Relaxed structures: P-3m1 MgI2(0001) on P42/nmc ZrO2(001)

5 cells of MgI2(0001) on 6 of ZrO2(001), with [1-100] along [100]; the film is strained by +3.8% and −0.1% in the plane and −0.9% along its normal. The learned potential PET-MAD placed the film on the substrate, for up to three pairs of terminations. DFT then relaxed up to 6 Å on each side of the interface, with the rest of the substrate held and the rest of the film rigid, and the same atoms of each slab alone.

The interface (30 I, 15 Mg, 84 O and 42 Zr atoms), relaxed in r2SCAN+rVV10:
171
Lattice="-7.1917 0 0 -3.5958 -10.7875 0 0 0 50.4" pbc="T T F"
O -9.008 -10.78 6.564
O -5.412 -10.78 6.564
O -9.008 -7.184 6.564
O -5.412 -7.184 6.564
O -5.412 -3.588 6.564
O -1.817 -3.588 6.564
Zr -9.006 -8.984 7.511
Zr -5.41 -8.984 7.511
Zr -5.41 -5.388 7.511
Zr -1.815 -5.388 7.511
Zr -5.41 -1.792 7.511
Zr -1.815 -1.792 7.511
O -7.208 -8.979 8.449
O -3.612 -8.979 8.449
O -7.208 -5.384 8.449
O -3.612 -5.384 8.449
O -7.208 -1.788 8.449
O -3.612 -1.788 8.449
O -9.006 -10.779 9.181
O -5.41 -10.779 9.181
O -9.006 -7.183 9.181
O -5.41 -7.183 9.181
O -5.41 -3.587 9.181
O -1.815 -3.587 9.181
Zr -7.211 -10.786 10.151
Zr -3.615 -10.786 10.151
Zr -7.211 -7.19 10.151
Zr -3.615 -7.19 10.151
Zr -7.211 -3.595 10.151
Zr -3.615 -3.595 10.151
O -7.198 -8.988 11.156
O -3.602 -8.988 11.156
O -7.198 -5.393 11.156
O -3.602 -5.393 11.156
O -7.198 -1.797 11.156
O -3.602 -1.797 11.156
O -8.991 -7.191 11.761
O -5.395 -7.191 11.761
O -5.395 -3.595 11.761
O -1.8 -3.595 11.761
O -5.395 0 11.761
O -1.799 0 11.761
Zr -8.99 -8.99 12.771
Zr -5.394 -8.99 12.771
Zr -5.394 -5.394 12.771
Zr -1.798 -5.394 12.771
Zr -5.394 -1.798 12.771
Zr -1.798 -1.798 12.771
O -7.192 -8.99 13.812
O -3.596 -8.99 13.812
O -7.192 -5.394 13.812
O -3.596 -5.394 13.812
O -7.192 -1.798 13.812
O -3.596 -1.798 13.812
O -8.99 -7.192 14.33
O -5.394 -7.192 14.33
O -5.394 -3.596 14.33
O -1.798 -3.596 14.33
O -5.394 0 14.33
O -1.798 0 14.33
Zr -7.192 -7.192 15.371
Zr -3.596 -7.192 15.371
Zr -7.192 -3.596 15.371
Zr -3.596 -3.596 15.371
Zr -3.596 0 15.371
Zr 0 0 15.371
O -7.192 -8.99 16.412
O -3.596 -8.99 16.412
O -7.192 -5.394 16.412
O -3.596 -5.394 16.412
O -7.192 -1.798 16.412
O -3.596 -1.798 16.412
O -8.99 -7.192 16.931
O -5.394 -7.192 16.931
O -5.394 -3.596 16.931
O -1.798 -3.596 16.931
O -5.394 0 16.931
O -1.798 0 16.931
Zr -8.99 -8.99 17.972
Zr -5.394 -8.99 17.972
Zr -5.394 -5.394 17.972
Zr -1.798 -5.394 17.972
Zr -5.394 -1.798 17.972
Zr -1.798 -1.798 17.972
O -7.195 -8.99 18.985
O -3.599 -8.98 18.987
O -7.191 -5.381 18.986
O -3.595 -5.387 18.986
O -7.195 -1.789 18.987
O -3.599 -1.779 18.986
O -9.003 -10.775 19.602
O -5.398 -10.776 19.592
O -9.005 -7.185 19.578
O -5.414 -7.185 19.58
O -5.41 -3.58 19.578
O -1.819 -3.578 19.58
Zr -10.779 -10.773 20.597
Zr -7.177 -10.774 20.582
Zr -7.2 -7.178 20.586
Zr -3.601 -7.176 20.578
Zr -7.198 -3.584 20.578
Zr -3.605 -3.582 20.586
O -7.44 -5.378 21.535
O -3.841 -5.383 21.536
O -7.314 -8.978 21.55
O -3.708 -8.969 21.557
O -7.302 -1.791 21.555
O -3.721 -1.783 21.553
O -5.633 -10.774 22.34
O -9.19 -7.17 22.314
O -5.609 -7.172 22.311
O -5.593 -3.591 22.314
O -2.012 -3.586 22.31
O -9.252 -10.773 22.377
Zr -8.927 -5.374 23.238
Zr -5.33 -5.386 23.239
Zr -9.393 -8.955 23.267
Zr -5.793 -8.965 23.254
Zr -5.793 -1.804 23.266
Zr -2.193 -1.794 23.255
O -7.551 -8.943 24.186
O -3.974 -8.937 24.19
O -7.171 -5.359 24.169
O -3.574 -5.399 24.17
O -7.565 -1.819 24.189
O -3.952 -1.815 24.186
I -5.704 -10.762 26.981
I -5.675 -6.478 27.018
I -2.081 -4.258 27.017
I -9.298 -8.585 27.065
I -5.702 -2.149 27.066
Mg -10.517 -10.761 28.666
Mg -6.892 -8.611 28.651
Mg -3.31 -6.438 28.664
Mg -6.907 -4.296 28.664
Mg -3.296 -2.124 28.651
I -8.098 -10.761 30.294
I -4.515 -8.617 30.31
I -8.097 -6.437 30.299
I -4.502 -4.298 30.3
I -0.919 -2.118 30.311
I -5.661 -10.762 33.818
I -9.257 -8.604 33.818
I -5.661 -6.447 33.818
I -2.065 -4.289 33.818
I -5.661 -2.132 33.818
Mg -10.459 -10.76 35.461
Mg -6.863 -8.603 35.461
Mg -3.267 -6.445 35.461
Mg -6.863 -4.288 35.461
Mg -3.267 -2.13 35.461
I -8.066 -10.759 37.101
I -4.471 -8.602 37.101
I -8.066 -6.445 37.101
I -4.471 -4.287 37.101
I -0.875 -2.13 37.101
I -5.643 -10.766 40.618
I -9.239 -8.608 40.618
I -5.643 -6.451 40.618
I -2.047 -4.293 40.618
I -5.643 -2.136 40.618
Mg -10.44 -10.766 42.254
Mg -6.844 -8.609 42.254
Mg -3.248 -6.451 42.254
Mg -6.844 -4.294 42.254
Mg -3.248 -2.136 42.254
I -8.044 -10.763 43.881
I -4.448 -8.606 43.881
I -8.044 -6.448 43.881
I -4.448 -4.291 43.881
I -0.852 -2.133 43.881

The strained slab of P-3m1 MgI2(0001) alone (30 I and 15 Mg atoms), relaxed in r2SCAN+rVV10:
45
Lattice="-7.1917 0 0 -3.5958 -10.7875 0 0 0 30.24" pbc="T T F"
I -5.696 -10.765 6.697
I -9.291 -8.603 6.7
I -5.694 -6.447 6.698
I -2.099 -4.289 6.698
I -5.696 -2.135 6.699
Mg -10.492 -10.76 8.33
Mg -6.893 -8.602 8.329
Mg -3.301 -6.441 8.332
Mg -6.898 -4.291 8.335
Mg -3.3 -2.13 8.331
I -8.097 -10.76 9.965
I -4.5 -8.604 9.968
I -8.097 -6.445 9.966
I -4.502 -4.288 9.971
I -0.905 -2.131 9.969
I -5.661 -10.757 13.48
I -9.257 -8.6 13.48
I -5.661 -6.442 13.48
I -2.065 -4.285 13.48
I -5.661 -2.127 13.48
Mg -10.459 -10.756 15.122
Mg -6.863 -8.598 15.122
Mg -3.267 -6.441 15.122
Mg -6.863 -4.283 15.122
Mg -3.267 -2.126 15.122
I -8.067 -10.755 16.763
I -4.471 -8.598 16.763
I -8.067 -6.44 16.763
I -4.471 -4.283 16.763
I -0.875 -2.125 16.763
I -5.643 -10.761 20.279
I -9.239 -8.604 20.279
I -5.643 -6.446 20.279
I -2.047 -4.289 20.279
I -5.643 -2.131 20.279
Mg -10.44 -10.762 21.916
Mg -6.844 -8.604 21.916
Mg -3.248 -6.447 21.916
Mg -6.844 -4.289 21.916
Mg -3.248 -2.132 21.916
I -8.044 -10.759 23.543
I -4.448 -8.601 23.543
I -8.044 -6.444 23.543
I -4.448 -4.286 23.543
I -0.852 -2.129 23.543
